Relaxed structures: HfZrTi2As2

In HfZrTi2As2, a fraction x of the Hf atoms was replaced by Nb. Every composition used one cell of 12 atoms with 2 of these sites, and the atoms and the lattice relaxed.

HfZrTi2As2 (Cmcm), relaxed in OFR2 (VASP):
{"group": "Cmcm", "cell": {"a": 5.303, "b": 14.691, "c": 5.303}, "sites": [["As", "4c", 0, 0.1201, 0.25], ["As", "4c", 0, 0.3808, 0.25], ["Hf", "4c", 0, 0.4283, 0.75], ["Ti", "8d", 0.25, 0.25, 0], ["Zr", "4c", 0, 0.0706, 0.75]]}

HfZrTi2As2 (Cmcm), relaxed in HSE06 (our DFT code):
{"group": "Cmcm", "cell": {"a": 5.311, "b": 14.742, "c": 5.311}, "sites": [["As", "4c", 0, 0.1201, 0.25], ["As", "4c", 0, 0.3793, 0.25], ["Hf", "4c", 0, 0.0714, 0.75], ["Ti", "8d", 0.25, 0.25, 0], ["Zr", "4c", 0, 0.4295, 0.75]]}

HfNbZr2Ti4As4 (Amm2), relaxed in PBEsol (our DFT code):
{"group": "Amm2", "cell": {"a": 5.255, "b": 5.256, "c": 14.552}, "sites": [["As", "2a", 0, 0, 0.5495], ["As", "2a", 0, 0, 0.8092], ["As", "2b", 0.5, 0, 0.0474], ["As", "2b", 0.5, 0, 0.3087], ["Hf", "2a", 0, 0, 0.9992], ["Nb", "2b", 0.5, 0, 0.8558], ["Ti", "8f", 0.2501, 0.2497, 0.1794], ["Zr", "2a", 0, 0, 0.3579], ["Zr", "2b", 0.5, 0, 0.4985]]}

HfNbZr2Ti4As4 (Amm2), relaxed in OFR2 (VASP):
{"group": "Amm2", "cell": {"a": 5.284, "b": 5.285, "c": 14.586}, "sites": [["As", "2a", 0, 0, 0.549], ["As", "2a", 0, 0, 0.8097], ["As", "2b", 0.5, 0, 0.047], ["As", "2b", 0.5, 0, 0.309], ["Hf", "2a", 0, 0, 0.9994], ["Nb", "2b", 0.5, 0, 0.8557], ["Ti", "8f", 0.2501, 0.2498, 0.1794], ["Zr", "2a", 0, 0, 0.3577], ["Zr", "2b", 0.5, 0, 0.4985]]}

HfNbZr2Ti4As4 (Amm2), relaxed in HSE06 (our DFT code):
{"group": "Amm2", "cell": {"a": 5.289, "b": 5.289, "c": 14.609}, "sites": [["As", "2a", 0, 0, 0.5495], ["As", "2a", 0, 0, 0.809], ["As", "2b", 0.5, 0, 0.0475], ["As", "2b", 0.5, 0, 0.3086], ["Hf", "2a", 0, 0, 0.9991], ["Nb", "2b", 0.5, 0, 0.856], ["Ti", "8f", 0.2503, 0.2499, 0.1795], ["Zr", "2a", 0, 0, 0.3575], ["Zr", "2b", 0.5, 0, 0.4984]]}

NbZrTi2As2 (Cmcm), relaxed in PBEsol (our DFT code):
{"group": "Cmcm", "cell": {"a": 5.251, "b": 14.362, "c": 5.254}, "sites": [["As", "4c", 0, 0.1192, 0.25], ["As", "4c", 0, 0.3829, 0.25], ["Nb", "4c", 0, 0.4266, 0.75], ["Ti", "8d", 0.25, 0.25, 0], ["Zr", "4c", 0, 0.0705, 0.75]]}

NbZrTi2As2 (Cmcm), relaxed in OFR2 (VASP):
{"group": "Cmcm", "cell": {"a": 5.285, "b": 14.372, "c": 5.291}, "sites": [["As", "4c", 0, 0.1166, 0.25], ["As", "4c", 0, 0.3813, 0.25], ["Nb", "4c", 0, 0.0742, 0.75], ["Ti", "8d", 0.25, 0.25, 0], ["Zr", "4c", 0, 0.4291, 0.75]]}

NbZrTi2As2 (Cmcm), relaxed in HSE06 (our DFT code):
{"group": "Cmcm", "cell": {"a": 5.284, "b": 14.382, "c": 5.288}, "sites": [["As", "4c", 0, 0.1189, 0.25], ["As", "4c", 0, 0.3828, 0.25], ["Nb", "4c", 0, 0.4263, 0.75], ["Ti", "8d", 0.25, 0.25, 0], ["Zr", "4c", 0, 0.0703, 0.75]]}
